Relaxed structures from a DFT study of these cases:
- an O vacancy with added S near the interface of amorphous SiO2 on amorphous InGaZnO4 (model 2)
- an O vacancy near the interface of amorphous SiO2 on amorphous InGaZnO4 (model 2)

They can include metastable forms and reference structures, such as a clean host or a free molecule. Learned potentials proposed many of the starting structures, and made any amorphous part.

A periodic cell (Ga20In20O149SSi35Zn20, charge +4), relaxed in r2SCAN:
245
Lattice="11 0 0 0 11 0 0 0 26.7144" pbc="T T T"
In 0.044 9.058 0.074
Zn 9.028 1.19 0.205
O 7.004 1.447 0.183
O 3.571 9.018 0.227
O 7.243 3.939 0.531
Zn 10.733 3.546 0.581
O 6.685 6.873 0.737
Zn 5.901 0.13 0.916
O 6.854 9.472 0.891
Ga 2.599 10.522 1.118
O 9.78 10.604 1.058
Zn 2.67 7.576 1.279
O 9.798 7.931 1.376
Zn 2.352 2.551 1.664
O 3.941 6.213 1.681
O 4.267 0.063 1.811
O 9.568 2.433 1.799
O 1.476 9.204 1.846
O 1.04 4.082 1.996
O 9.097 5.378 2.02
O 1.658 0.845 2.213
Zn 10.734 6.558 2.284
In 8.466 9.235 2.309
Zn 10.564 0.752 2.467
In 7.888 3.442 2.548
In 5.715 6.64 2.571
O 1.513 6.859 2.902
O 3.45 3.252 3.03
In 2.824 5.216 3.163
O 6.617 2.023 3.395
O 7.467 7.629 3.436
Ga 4.612 10.238 3.464
O 9.007 10.864 3.522
O 6.768 5.066 3.607
Ga 1.653 8.609 3.659
O 3.572 8.735 3.691
O 6.43 10.178 3.744
In 0.065 3.604 3.759
Ga 8.517 5.996 3.767
Zn 4.812 2.352 3.999
O 0.14 1.606 4.197
Zn 1.957 0.868 4.303
O 9.146 4.069 4.334
O 10.11 6.727 4.35
Ga 7.348 0.682 4.44
O 4.437 6.216 4.407
O 3.905 0.575 4.53
O 0.92 10.031 4.648
O 1.552 4.662 5.027
Zn 6.92 8.635 5.109
Zn 10.067 10.963 5.185
Ga 5.758 5.128 5.288
Ga 3.749 7.681 5.437
O 1.832 7.784 5.511
O 8.671 1.292 5.647
O 4.606 3.607 5.584
O 5.07 8.98 5.939
O 8.47 9.5 5.934
O 2.295 1.825 6.132
Ga 2.784 3.626 6.056
In 0.275 6.354 6.052
O 6.646 6.741 6.107
O 6.22 0.937 6.225
In 9.001 3.275 6.321
O 7.05 4.238 6.381
Ga 1.143 9.484 6.479
In 4.388 10.986 6.547
O 0.007 10.982 6.942
O 9.546 5.362 7.015
O 3.974 6.658 7.051
Zn 6.107 2.708 7.204
Zn 7.882 0.435 7.305
Ga 0.876 1.553 7.323
O 10.857 3.061 7.27
Ga 7.736 5.821 7.301
O 2.739 9.867 7.275
O 10.93 8.308 7.409
Zn 5.557 7.723 7.494
Ga 9.115 8.807 7.472
O 2.822 4.057 7.833
O 7.983 2.309 8.054
O 1.093 6.09 8.149
O 8.248 7.431 8.339
Ga 2.971 5.875 8.352
Zn 10.89 4.567 8.503
O 4.427 0.606 8.642
O 8.47 10.146 8.642
Zn 3.428 2.478 8.839
O 5.364 3.055 8.943
O 1.682 1.587 8.981
O 7.102 5.343 9.035
O 5.45 8.794 9.004
Ga 0.714 7.783 9.21
In 3.526 9.694 9.214
O 2.628 7.715 9.615
Ga 8.6 2.709 9.724
Ga 5.613 4.64 9.845
Ga 8.746 6.154 9.807
Zn 10.068 10.572 9.764
O 9.478 4.377 9.889
O 4.008 5.584 9.904
O 0.739 9.594 9.895
O 9.976 1.517 10.028
In 7.189 8.944 10.098
O 10.363 7.089 10.23
Ga 0.688 2.084 10.433
In 5.171 1.176 10.663
O 3.655 2.634 10.805
O 7.366 2.016 10.993
O 1.032 3.801 11.068
O 7.891 7.168 11.102
O 3.609 10.603 11.139
Ga 3.619 7.075 11.178
O 8.998 9.712 11.26
O 6.271 10.459 11.359
Ga 2.825 4.021 11.628
O 5.851 4.67 11.7
O 5.266 7.754 11.807
In 1.616 10.063 11.765
O 0.87 1.007 11.882
In 7.998 0.324 12.158
In 9.693 7.94 12.221
Zn 10.692 4.57 12.32
O 2.946 5.745 12.333
O 2.787 8.376 12.417
Zn 6.718 3.171 12.562
In 6.665 6.422 12.668
In 4.657 9.568 12.733
O 10.905 6.372 12.866
S 8.422 4.464 13.028
O 5.64 1.761 13.11
O 0.33 9.091 13.321
O 2.942 3.393 13.406
Zn 1.518 7.179 13.377
In 1.586 1.857 13.6
O 8.144 7.575 13.713
O 10.985 3.305 13.924
O 2.147 10.859 13.896
O 8.574 10.972 13.998
In 3.558 5.124 14.323
O 5.406 6.149 14.428
O 5.385 10.533 14.36
Si 5.453 1.119 14.618
Si 0.99 9.944 14.586
O 2.289 6.563 15.139
O 10.882 10.917 15.242
O 4.009 1.631 15.292
Si 8.363 7.634 15.324
Si 9.302 10.471 15.323
O 6.697 1.695 15.542
Si 10.79 3.185 15.538
O 4.24 8.212 15.636
O 9.334 8.879 15.589
O 1.413 2.502 15.747
O 1.654 8.996 15.69
O 9.39 2.402 15.798
Si 5.444 7.131 15.771
O 9.058 6.329 15.948
O 6.872 7.814 15.956
Si 2.703 7.847 16.088
Si 3.019 2.472 16.242
O 3.691 4.013 16.262
Si 8.07 1.63 16.452
O 10.761 4.475 16.493
O 8.564 0.109 16.602
O 5.044 6.149 16.981
Si 9.647 5.465 17.186
Si 4.611 4.699 17.508
O 2.96 1.916 17.713
O 2.644 7.627 17.664
O 5.908 3.831 17.79
O 7.82 2.173 17.943
O 8.412 4.693 17.869
O 10.364 6.368 18.297
O 0.6 0.851 18.524
Si 7.37 3.624 18.477
O 3.64 4.785 18.756
Si 1.891 1.795 18.923
O 1.339 3.25 19.335
Si 2.594 7.966 19.252
O 9.772 9.81 19.396
O 2.986 9.5 19.556
Si 10.756 0.08 19.698
Si 10.825 6.646 19.832
O 1.127 7.586 19.78
O 2.804 1.117 20.066
O 7.28 3.721 20.077
O 3.642 7.051 20.054
Si 3.793 5.466 20.234
O 9.844 1.169 20.504
O 0.112 5.222 20.57
Si 2.501 10.624 20.621
Si 1.229 4.059 20.741
O 9.715 7.495 20.651
O 0.901 10.52 20.709
O 5.268 5.249 20.777
Si 9.243 9.034 20.76
O 2.64 4.771 21.12
O 7.652 9.074 21.11
Si 6.5 4.392 21.334
O 0.93 2.919 21.852
Si 9.33 0.632 21.954
O 9.774 10.026 21.994
O 7.711 0.563 22.096
O 7.458 5.401 22.132
O 3.124 10.506 22.079
O 5.872 3.239 22.272
O 5.589 9.883 22.444
Si 7.177 10.026 22.358
O 10.002 1.571 23.084
Si 4.336 10.638 23.107
Si 0.446 2.297 23.247
O 9.671 4.973 23.399
Si 8.292 5.835 23.433
O 8.829 7.378 23.389
O 4.806 1.135 23.462
Si 5.291 2.651 23.632
O 7.776 9.679 23.845
O 1.384 1.224 24.06
O 3.96 3.427 24.216
O 0.521 3.498 24.326
O 0.953 6.045 24.317
Si 8.86 8.624 24.42
Si 10.808 4.917 24.516
O 3.841 9.956 24.487
O 6.453 2.811 24.772
O 7.515 5.563 24.811
O 3.241 7.348 24.873
O 10.279 9.187 24.894
Si 2.064 6.386 25.437
Si 4.019 8.663 25.415
O 5.607 8.353 25.465
Si 1.222 1.268 25.675
Si 3.468 3.547 25.74
O 8.197 8.04 25.831
O 2.731 4.965 25.984
O 10.219 4.95 26.056
O 10.807 1.825 26.246
O 2.397 2.359 26.293
O 1.549 10.81 26.313
Si 6.356 2.892 26.379
O 1.305 7.175 26.642
Si 6.759 8.224 26.553
O 4.759 3.178 26.709
In 8.336 5.732 26.702

A periodic cell (Ga20In20O149SSi35Zn20, charge +4), relaxed in r2SCAN:
245
Lattice="11 0 0 0 11 0 0 0 26.7144" pbc="T T T"
O 4.742 3.185 0.009
In 8.364 5.742 0.041
In 0.026 9.049 0.08
Zn 9.017 1.189 0.209
O 6.993 1.46 0.2
O 3.549 9.024 0.202
Zn 10.737 3.529 0.58
O 7.229 3.953 0.557
O 6.714 6.892 0.755
Zn 5.883 0.145 0.922
O 6.817 9.478 0.906
Ga 2.578 10.517 1.107
O 9.756 10.598 1.07
Zn 2.656 7.574 1.263
O 9.765 7.906 1.367
Zn 2.339 2.536 1.676
O 3.928 6.219 1.68
O 4.244 0.06 1.808
O 9.562 2.43 1.81
O 1.457 9.196 1.836
O 1.031 4.069 2.001
O 9.097 5.359 2.064
O 1.637 0.833 2.22
Zn 10.704 6.565 2.326
In 8.439 9.223 2.308
Zn 10.544 0.739 2.477
In 7.875 3.429 2.568
In 5.704 6.63 2.57
O 1.49 6.854 2.901
O 3.444 3.256 3.023
In 2.802 5.214 3.158
O 6.598 2.012 3.404
O 7.451 7.622 3.454
Ga 4.587 10.232 3.456
O 8.987 10.845 3.542
O 6.748 5.056 3.615
Ga 1.626 8.6 3.655
O 3.54 8.735 3.696
In 0.032 3.599 3.753
Ga 8.49 5.981 3.804
O 6.402 10.175 3.754
Zn 4.793 2.352 4.002
O 0.114 1.599 4.197
Zn 1.923 0.859 4.319
O 9.125 4.054 4.373
O 4.413 6.207 4.402
O 10.075 6.719 4.396
O 3.873 0.575 4.519
Ga 7.317 0.677 4.466
O 0.885 10.018 4.64
O 1.516 4.649 5.03
Zn 6.897 8.631 5.118
Zn 10.042 10.962 5.192
Ga 5.728 5.115 5.293
Ga 3.714 7.67 5.434
O 1.791 7.77 5.516
O 4.573 3.595 5.595
O 8.654 1.288 5.668
O 5.044 8.966 5.932
O 8.408 9.521 5.992
O 2.248 1.818 6.15
Ga 2.745 3.617 6.06
In 0.237 6.325 6.096
O 6.623 6.715 6.107
O 6.204 0.931 6.218
In 8.998 3.257 6.37
O 7.029 4.214 6.379
Ga 1.101 9.456 6.473
In 4.363 10.968 6.515
O 10.975 10.964 6.924
O 3.941 6.658 7.04
O 9.524 5.317 7.092
Zn 6.085 2.698 7.203
Zn 7.862 0.412 7.323
Ga 7.711 5.793 7.308
O 2.699 9.863 7.257
Ga 0.846 1.515 7.369
O 10.829 3.027 7.37
O 10.876 8.293 7.416
Zn 5.54 7.705 7.486
Ga 9.061 8.808 7.527
O 2.782 4.071 7.831
O 7.954 2.293 8.101
O 1.042 6.072 8.174
O 8.186 7.404 8.336
Ga 2.933 5.897 8.351
O 4.397 0.619 8.558
Zn 10.898 4.522 8.617
O 8.385 10.123 8.703
Zn 3.359 2.501 8.824
O 5.341 3.067 8.949
O 1.674 1.504 9.017
O 7.126 5.258 9.046
O 5.417 8.798 8.975
Ga 0.634 7.786 9.217
In 3.506 9.683 9.18
O 2.544 7.726 9.586
Ga 8.566 2.678 9.786
Ga 8.673 6.159 9.817
Ga 5.598 4.651 9.895
O 4.039 5.659 9.857
O 0.518 9.569 9.944
O 9.967 1.517 10.044
Zn 9.854 10.581 9.963
O 9.46 4.364 10.092
O 10.286 7.073 10.237
In 7.067 8.966 10.185
In 5.244 1.252 10.422
Ga 0.686 1.999 10.481
O 3.698 2.644 10.784
O 1.024 3.787 10.917
O 7.302 2.054 11.033
O 7.818 7.154 11.126
O 3.468 10.589 11.054
Ga 3.563 7.052 11.158
O 6.079 10.543 11.3
O 8.754 9.753 11.427
Ga 2.75 3.923 11.658
O 5.887 4.726 11.729
In 1.522 10.047 11.709
O 5.185 7.843 11.778
O 0.884 1.024 11.993
Zn 10.53 4.547 11.994
In 9.618 7.954 12.23
O 2.905 5.673 12.311
O 2.663 8.283 12.362
In 7.609 0.278 12.479
Zn 6.845 3.292 12.556
In 6.557 6.527 12.697
In 4.402 9.623 12.726
O 10.79 6.276 12.8
Zn 1.462 7.003 13.314
O 0.272 9.026 13.276
O 2.906 3.268 13.377
S 8.464 4.686 13.381
O 6.209 1.788 13.479
O 8.081 7.7 13.735
In 1.394 1.779 13.849
O 10.779 3.208 13.791
O 2.292 10.642 13.808
O 8.766 0.329 14.068
O 5.619 10.447 14.151
In 3.533 4.991 14.327
O 5.322 6.199 14.41
Si 1.065 9.821 14.496
Si 5.652 0.948 14.779
Si 9.743 3.725 14.911
O 2.239 6.432 15.116
O 0.097 10.974 15.097
O 4.194 1.447 15.274
Si 8.217 7.904 15.348
Si 9.488 10.701 15.329
O 8.674 2.753 15.602
O 4.083 8.208 15.605
O 9.231 9.127 15.563
O 1.781 2.493 15.696
Si 5.357 7.21 15.731
O 1.492 8.831 15.67
O 6.679 8.096 15.843
O 6.627 1.161 16.051
O 10.338 4.691 16.057
Si 2.588 7.728 16.072
Si 3.278 2.379 16.212
O 4.022 3.918 16.192
O 8.784 6.672 16.193
Si 8.05 1.652 16.637
O 9.085 0.427 16.706
O 5.13 6.197 16.963
Si 9.561 5.638 17.153
Si 4.762 4.715 17.475
O 3.188 1.909 17.73
O 2.579 7.546 17.651
O 6.064 3.908 17.877
O 8.503 4.811 18.032
O 7.958 2.236 18.125
O 10.554 6.366 18.185
O 0.748 0.795 18.448
Si 7.497 3.7 18.611
O 3.709 4.782 18.664
Si 2.023 1.771 18.847
Si 2.619 7.937 19.23
O 1.415 3.201 19.276
O 9.859 9.788 19.316
O 3.023 9.474 19.506
Si 10.848 0.065 19.603
Si 10.885 6.614 19.766
O 1.178 7.569 19.834
O 2.881 1.092 20.043
O 3.704 7.036 19.99
O 7.398 3.766 20.209
Si 3.837 5.446 20.152
O 9.925 1.153 20.4
O 0.141 5.176 20.487
O 9.727 7.458 20.537
Si 2.56 10.602 20.582
Si 1.276 4.025 20.667
O 5.301 5.225 20.719
Si 9.3 9.012 20.67
O 0.956 10.515 20.668
O 2.676 4.764 21.034
O 7.709 9.069 21.039
Si 6.51 4.428 21.39
Si 9.395 0.625 21.846
O 0.993 2.917 21.817
O 9.83 10.009 21.906
O 7.774 0.561 21.979
O 3.169 10.473 22.046
O 7.376 5.489 22.221
O 5.862 3.269 22.303
Si 7.23 10.037 22.277
O 5.641 9.9 22.381
O 10.049 1.555 22.991
Si 4.383 10.626 23.071
Si 0.479 2.294 23.2
O 4.839 1.125 23.447
O 9.63 4.976 23.412
O 8.859 7.405 23.408
Si 8.28 5.881 23.483
Si 5.286 2.649 23.647
O 7.819 9.721 23.776
O 1.397 1.23 24.05
O 3.94 3.398 24.228
O 0.498 3.489 24.286
O 0.931 6.036 24.31
Si 8.87 8.671 24.413
O 3.886 9.938 24.448
Si 10.789 4.904 24.507
O 6.442 2.828 24.793
O 7.529 5.626 24.878
O 3.22 7.348 24.857
O 10.288 9.235 24.894
Si 2.045 6.385 25.424
Si 4.013 8.655 25.397
O 5.596 8.321 25.472
Si 1.208 1.27 25.663
Si 3.451 3.545 25.75
O 8.191 8.127 25.827
O 2.717 4.967 25.977
O 10.22 4.929 26.059
O 10.787 1.821 26.23
O 2.373 2.364 26.301
O 1.534 10.816 26.306
Si 6.344 2.908 26.4
O 1.288 7.175 26.63
Si 6.754 8.236 26.555

A periodic cell (Ga20In20O149SSi35Zn20, charge +3, net moment 1 μB), relaxed in r2SCAN:
245
Lattice="11 0 0 0 11 0 0 0 26.7144" pbc="T T T"
O 4.768 3.177 0.032
In 0.038 9.035 0.036
In 8.451 5.838 0.093
O 3.529 9.047 0.118
Zn 9.057 1.204 0.225
O 7.043 1.51 0.242
Zn 10.787 3.535 0.572
O 7.246 4.021 0.608
O 6.702 6.927 0.735
Zn 5.906 0.181 0.886
O 6.805 9.498 0.893
O 9.768 10.576 1.011
Ga 2.575 10.504 1.068
Zn 2.699 7.557 1.21
O 9.758 7.834 1.269
O 4.26 0.045 1.75
Zn 2.393 2.539 1.682
O 3.973 6.228 1.706
O 9.63 2.445 1.828
O 1.477 9.171 1.808
O 1.088 4.089 1.976
O 1.656 0.835 2.149
O 9.142 5.366 2.091
In 8.482 9.217 2.233
Zn 10.754 6.592 2.316
Zn 10.609 0.714 2.439
In 7.944 3.463 2.569
In 5.746 6.651 2.575
O 1.508 6.841 2.966
O 3.452 3.265 3.078
In 2.837 5.23 3.156
O 6.66 2.034 3.369
O 7.489 7.648 3.442
Ga 4.626 10.235 3.391
O 9.021 10.809 3.501
O 6.801 5.09 3.643
Ga 1.684 8.6 3.616
In 0.079 3.572 3.7
O 3.59 8.742 3.714
O 6.427 10.18 3.742
Ga 8.542 6.019 3.812
Zn 4.866 2.383 3.968
Zn 1.992 0.845 4.226
O 0.199 1.608 4.213
O 3.935 0.596 4.439
Ga 7.393 0.675 4.393
O 9.205 4.101 4.374
O 10.081 6.819 4.424
O 4.462 6.231 4.459
O 0.968 10.005 4.622
O 1.551 4.647 5.049
Zn 10.142 0.045 5.13
Zn 6.939 8.669 5.101
Ga 5.8 5.153 5.308
Ga 3.761 7.687 5.47
O 8.701 1.325 5.587
O 4.665 3.617 5.602
O 1.845 7.774 5.572
Ga 2.824 3.615 6.026
In 0.309 6.328 6.03
O 5.085 8.973 5.965
O 8.395 9.561 6.06
O 6.252 0.943 6.17
O 2.404 1.802 6.164
O 6.71 6.775 6.161
In 9.059 3.256 6.325
In 4.39 0.008 6.415
O 7.117 4.276 6.396
Ga 1.159 9.473 6.456
O 0.034 10.968 6.913
Zn 6.144 2.712 7.084
O 9.594 5.355 7.064
O 3.994 6.69 7.142
Zn 7.93 0.435 7.232
O 2.755 9.89 7.241
Ga 0.95 1.504 7.3
O 10.904 3.005 7.313
Ga 7.791 5.828 7.33
Zn 5.609 7.739 7.505
O 10.962 8.36 7.525
Ga 9.17 8.884 7.532
O 2.808 4.079 7.807
O 8.093 2.308 8.057
O 1.065 6.137 8.237
Zn 10.949 4.539 8.449
Ga 2.928 5.866 8.35
O 4.493 0.602 8.466
O 8.379 7.468 8.452
Zn 3.453 2.463 8.739
O 8.505 10.208 8.722
O 5.44 3.104 8.826
O 1.745 1.491 8.972
O 5.513 8.783 9.036
O 7.05 5.464 9.072
In 3.604 9.703 9.118
Ga 0.681 7.857 9.292
O 2.598 7.785 9.617
Ga 8.632 2.723 9.743
Ga 5.621 4.605 9.862
Ga 8.66 6.216 9.878
O 9.479 4.478 9.961
Zn 9.97 10.679 9.957
O 3.84 5.466 10.05
In 7.245 9.043 10.104
O 0.579 9.618 10.097
In 5.454 1.238 10.194
O 10.041 1.613 10.195
Ga 0.776 2.162 10.352
O 10.466 7.022 10.517
O 1.183 3.983 10.562
O 3.955 2.688 10.795
O 7.351 2.029 10.9
O 3.615 10.675 10.968
Ga 3.394 7.163 11.226
O 7.848 7.213 11.233
Ga 2.9 4.208 11.263
Zn 10.972 5.256 11.304
O 6.233 10.529 11.274
O 8.867 9.858 11.46
O 5.913 4.668 11.704
In 1.671 10.359 11.727
O 5.106 7.675 11.776
O 1.293 1.402 11.889
O 2.332 5.94 12.266
In 7.745 0.557 12.358
In 9.427 8.08 12.442
O 2.693 8.585 12.395
Zn 5.124 3.094 12.489
In 4.656 9.61 12.489
In 6.495 6.392 12.718
O 3.238 3.589 13.018
O 10.091 5.842 12.96
O 5.983 1.652 13.306
S 8.893 4.78 13.411
Zn 1.499 7.419 13.403
O 0.117 8.815 13.517
In 1.732 2.053 13.807
O 7.934 7.538 13.931
O 1.752 10.886 13.865
O 10.824 2.684 14.223
O 8.187 10.889 14.176
O 5.04 6.181 14.326
O 5.22 10.335 14.27
In 3.119 5.155 14.375
Si 5.382 0.88 14.626
Si 0.706 9.93 14.641
O 3.884 1.543 14.956
Si 9.801 3.551 15.053
O 1.941 6.678 15.168
O 10.559 10.825 15.265
O 2.315 3.518 15.415
Si 8.986 10.551 15.514
O 8.44 2.832 15.573
Si 8.028 7.652 15.576
Si 5.058 7.071 15.73
O 3.946 8.236 15.68
O 1.445 9.124 15.805
O 6.259 1.274 15.915
O 8.807 8.999 15.933
O 6.491 7.649 16.083
Si 3.402 2.563 16.154
O 10.449 4.531 16.164
Si 2.424 7.915 16.175
O 8.771 6.436 16.314
Si 7.648 1.775 16.571
O 4.683 3.436 16.582
O 8.572 0.476 16.767
O 4.435 5.996 16.773
O 2.604 1.749 17.246
Si 9.713 5.51 17.258
Si 4.882 4.68 17.603
O 2.368 7.69 17.74
O 7.374 2.442 18.001
O 6.409 4.869 18.006
O 10.669 6.394 18.202
O 8.922 4.555 18.278
O 0.49 0.736 18.381
Si 1.797 1.69 18.639
Si 7.523 3.897 18.687
O 3.919 4.427 18.845
O 1.322 3.138 19.181
Si 2.579 7.873 19.338
O 9.813 9.689 19.35
Si 10.748 0 19.627
O 2.852 1.008 19.656
O 3.076 9.352 19.727
Si 10.881 6.556 19.829
O 3.696 6.838 19.831
O 1.189 7.473 20.04
Si 3.818 5.288 20.231
O 7.319 3.809 20.265
O 9.821 1.086 20.409
O 0.058 5.072 20.474
Si 2.559 10.669 20.52
Si 1.186 3.909 20.612
O 9.682 7.376 20.555
O 0.957 10.555 20.626
Si 9.249 8.932 20.713
O 2.564 4.666 21.012
O 5.179 5.195 21.033
O 7.656 8.994 21.051
Si 6.475 4.395 21.519
O 0.927 2.766 21.73
Si 9.331 0.557 21.869
O 9.796 9.951 21.916
O 7.712 0.504 21.963
O 3.208 10.877 21.963
O 5.929 3.124 22.347
O 7.345 5.452 22.333
O 5.563 9.879 22.311
Si 7.159 9.985 22.265
O 10 1.492 23.001
Si 4.363 10.66 23.05
Si 0.441 2.228 23.169
O 9.644 4.991 23.404
O 8.853 7.41 23.403
Si 8.292 5.883 23.555
O 4.968 1.031 23.66
Si 5.361 2.587 23.732
O 7.752 9.698 23.759
O 1.376 1.192 24.026
O 3.993 3.347 24.238
O 0.501 3.466 24.198
O 0.974 5.994 24.284
O 3.745 9.822 24.279
Si 8.847 8.686 24.396
Si 10.81 4.881 24.484
O 6.51 2.88 24.848
O 3.271 7.268 24.85
O 10.266 9.26 24.86
O 7.594 5.646 24.965
Si 3.993 8.64 25.335
Si 2.072 6.337 25.414
O 5.593 8.395 25.424
Si 1.212 1.252 25.644
Si 3.482 3.505 25.754
O 8.175 8.178 25.818
O 2.733 4.918 25.974
O 10.267 4.912 26.041
O 10.806 1.838 26.205
O 2.407 2.318 26.271
O 1.516 10.789 26.267
Si 6.391 2.961 26.454
Si 6.732 8.265 26.53
O 1.312 7.142 26.605

A periodic cell (Ga20In20O149SSi35Zn20, charge +1, net moment 1 μB), relaxed in r2SCAN:
245
Lattice="11 0 0 0 11 0 0 0 26.7144" pbc="T T T"
O 4.781 3.172 0.008
In 0.018 9.027 0.02
In 8.483 5.872 0.134
O 3.522 9.037 0.104
Zn 9.063 1.163 0.229
O 7.043 1.505 0.208
Zn 10.773 3.515 0.592
O 7.252 4.023 0.601
O 6.702 6.941 0.726
Zn 5.926 0.207 0.946
O 6.807 9.51 0.891
O 9.771 10.53 0.97
Ga 2.565 10.499 1.066
Zn 2.691 7.551 1.216
O 9.738 7.771 1.227
O 4.255 0.03 1.741
Zn 2.394 2.529 1.706
O 3.98 6.231 1.696
O 9.604 2.416 1.8
O 1.465 9.158 1.793
O 1.079 4.068 1.986
O 1.657 0.826 2.128
O 9.142 5.335 2.103
In 8.506 9.217 2.221
Zn 10.745 6.582 2.338
Zn 10.606 0.7 2.415
In 7.939 3.442 2.572
In 5.748 6.657 2.577
O 1.514 6.83 2.945
O 3.521 3.289 3.013
In 2.852 5.227 3.162
O 6.649 1.993 3.329
O 7.499 7.637 3.433
Ga 4.603 10.229 3.393
O 8.976 10.784 3.513
O 6.79 5.078 3.639
Ga 1.679 8.588 3.613
In 0.087 3.578 3.735
O 3.581 8.728 3.694
O 6.396 10.161 3.735
Ga 8.534 5.998 3.822
Zn 4.87 2.371 3.977
Zn 1.973 0.822 4.208
O 0.209 1.619 4.225
O 3.912 0.597 4.426
Ga 7.404 0.643 4.373
O 9.191 4.09 4.372
O 10.087 6.799 4.408
O 4.458 6.234 4.452
O 0.969 9.999 4.605
O 1.57 4.642 5.042
Zn 10.139 0.087 5.102
Zn 6.922 8.668 5.091
Ga 5.789 5.149 5.31
Ga 3.75 7.683 5.475
O 8.677 1.339 5.582
O 4.652 3.616 5.589
O 1.838 7.768 5.553
Ga 2.821 3.606 6.046
In 0.299 6.333 6.046
O 5.063 8.972 5.961
O 8.334 9.563 6.093
O 6.224 0.941 6.157
O 2.425 1.789 6.196
O 6.696 6.768 6.15
In 9.047 3.247 6.335
In 4.358 0.019 6.415
O 7.1 4.269 6.397
Ga 1.138 9.476 6.447
O 0.021 10.965 6.902
Zn 6.145 2.696 7.094
O 9.579 5.344 7.052
O 3.99 6.682 7.138
Zn 7.912 0.417 7.216
O 2.737 9.873 7.237
Ga 0.943 1.494 7.301
O 10.913 3.007 7.291
Ga 7.777 5.825 7.329
Zn 5.603 7.746 7.504
O 10.943 8.346 7.5
Ga 9.149 8.882 7.539
O 2.807 4.08 7.821
O 8.08 2.293 8.058
O 1.058 6.131 8.217
Ga 2.925 5.871 8.361
O 8.361 7.451 8.436
O 4.474 0.585 8.471
Zn 10.94 4.531 8.45
Zn 3.442 2.448 8.742
O 8.496 10.2 8.739
O 5.425 3.094 8.827
O 1.728 1.483 8.978
O 7.039 5.452 9.072
O 5.496 8.768 9.052
In 3.584 9.69 9.124
Ga 0.671 7.846 9.284
O 2.594 7.755 9.62
Ga 8.613 2.716 9.746
O 9.469 4.466 9.942
Ga 5.614 4.594 9.867
Ga 8.651 6.212 9.873
Zn 9.967 10.663 9.969
O 3.835 5.456 10.056
In 7.234 9.036 10.124
O 0.587 9.609 10.081
In 5.446 1.216 10.195
O 10.023 1.603 10.187
Ga 0.755 2.154 10.356
O 10.452 7.01 10.491
O 1.165 3.976 10.567
O 3.934 2.663 10.795
O 7.333 2.029 10.906
O 3.613 10.663 10.983
Ga 3.406 7.154 11.237
O 7.841 7.203 11.235
Ga 2.888 4.191 11.255
Zn 10.924 5.23 11.312
O 6.234 10.521 11.305
O 8.877 9.855 11.488
O 5.883 4.654 11.713
In 1.665 10.347 11.733
O 5.11 7.652 11.822
O 1.242 1.382 11.9
O 2.355 5.927 12.291
In 7.763 0.558 12.36
In 9.44 8.055 12.442
O 2.685 8.573 12.408
Zn 5.108 3.064 12.479
In 4.657 9.598 12.509
In 6.525 6.358 12.741
O 3.212 3.555 13.014
O 10.098 5.869 12.961
O 6.011 1.67 13.34
S 8.865 4.754 13.36
Zn 1.458 7.401 13.389
O 0.124 8.837 13.547
In 1.706 2.066 13.803
O 7.932 7.582 13.948
O 1.774 10.902 13.891
O 8.198 10.953 14.213
O 10.811 2.684 14.272
In 3.117 5.169 14.324
O 5.224 10.346 14.291
O 5.054 6.166 14.367
Si 5.401 0.889 14.644
Si 0.725 9.944 14.658
O 3.908 1.564 14.971
Si 9.763 3.591 15.022
O 1.938 6.684 15.175
O 10.581 10.838 15.296
O 2.329 3.551 15.425
Si 9.004 10.585 15.532
O 8.415 2.87 15.591
Si 8.022 7.695 15.582
Si 5.064 7.085 15.743
O 3.945 8.244 15.681
O 1.454 9.143 15.838
O 6.264 1.269 15.954
O 8.799 9.039 15.966
Si 3.422 2.599 16.142
O 10.419 4.568 16.144
O 6.486 7.692 16.097
Si 2.424 7.917 16.169
O 8.751 6.485 16.353
Si 7.656 1.796 16.579
O 4.702 3.473 16.584
O 8.604 0.515 16.792
O 4.464 6.05 16.837
Si 9.704 5.535 17.248
O 2.644 1.785 17.256
Si 4.894 4.705 17.613
O 2.38 7.689 17.742
O 7.385 2.456 18.02
O 6.417 4.883 18.046
O 10.685 6.399 18.196
O 8.931 4.581 18.293
O 0.521 0.749 18.372
Si 1.825 1.709 18.632
Si 7.539 3.909 18.7
O 3.926 4.435 18.853
O 1.336 3.149 19.186
Si 2.589 7.877 19.332
O 9.836 9.7 19.33
Si 10.77 0.012 19.608
O 2.87 1.02 19.657
O 3.087 9.358 19.722
Si 10.893 6.563 19.817
O 3.701 6.847 19.852
O 1.198 7.484 20.039
Si 3.829 5.294 20.237
O 7.345 3.816 20.284
O 9.839 1.098 20.387
O 0.072 5.084 20.475
O 9.691 7.388 20.538
Si 2.575 10.678 20.514
Si 1.197 3.918 20.616
O 0.973 10.566 20.617
Si 9.263 8.944 20.69
O 2.575 4.672 21.022
O 5.191 5.197 21.037
O 7.669 9.01 21.023
Si 6.476 4.381 21.529
O 0.933 2.77 21.726
Si 9.341 0.568 21.846
O 7.722 0.515 21.927
O 9.809 9.964 21.889
O 3.228 10.883 21.955
Si 7.176 9.996 22.246
O 5.91 3.098 22.326
O 5.58 9.885 22.296
O 7.328 5.418 22.38
O 10.002 1.501 22.981
Si 4.377 10.653 23.048
Si 0.446 2.23 23.167
O 9.652 5.006 23.412
O 8.808 7.414 23.377
Si 8.29 5.882 23.58
O 4.984 1.019 23.667
Si 5.364 2.581 23.731
O 7.784 9.723 23.731
O 1.378 1.191 24.014
O 3.992 3.335 24.224
O 0.501 3.469 24.187
O 0.988 5.985 24.273
O 3.749 9.803 24.256
Si 8.857 8.685 24.38
Si 10.816 4.883 24.495
O 6.52 2.899 24.828
O 3.285 7.259 24.831
O 10.299 9.203 24.813
O 7.625 5.657 25.003
Si 3.995 8.632 25.332
Si 2.085 6.334 25.407
O 5.598 8.402 25.413
Si 1.218 1.247 25.639
Si 3.487 3.495 25.749
O 8.169 8.214 25.799
O 2.748 4.913 25.957
O 10.283 4.906 26.047
O 10.81 1.832 26.185
O 1.531 10.782 26.242
O 2.413 2.314 26.253
Si 6.407 2.965 26.443
Si 6.733 8.284 26.529
O 1.323 7.139 26.587
